Relaxed surfaces of RbPO3 (P1)

Miller indices refer to the conventional cell with roughly a = 6.5 Å, b = 4.3 Å, c = 13.8 Å, alpha = 81.1°, beta = 101.2°, gamma = 90.0°. A slab's termination, or an adsorbate's site, needn't be the most stable one. Unless it was free, the lattice is the bulk crystal's, which may come from another functional.

A (001) slab (12 O, 4 P and 4 Rb atoms), relaxed in r2SCAN with the first 8 atoms held:
20
Lattice="4.2686 0 0 0.0676 6.3736 0 0 0 26.6025" pbc="T T F"
P 2.544 0.423 10.903
O 3.155 1.778 10.971
Rb 1.009 3.461 12.063
O 1.945 6.202 12.088
O 3.26 3.689 14.31
Rb 2.596 0.235 14.716
O 0.573 2.074 15.509
P 4.053 3.333 15.514
O 4.022 0.059 7.973
Rb 3.101 2.744 8.238
O 1.049 4.43 9.088
P 0.467 5.803 9.143
O 1.496 0.5 9.674
O 3.694 5.715 10.399
O 0.636 4.634 16.052
O 3.199 3.437 16.93
P 4.095 4.707 17.508
O 3.367 6.006 17.558
Rb 1.289 1.475 18.281
O 0.642 4.264 18.657
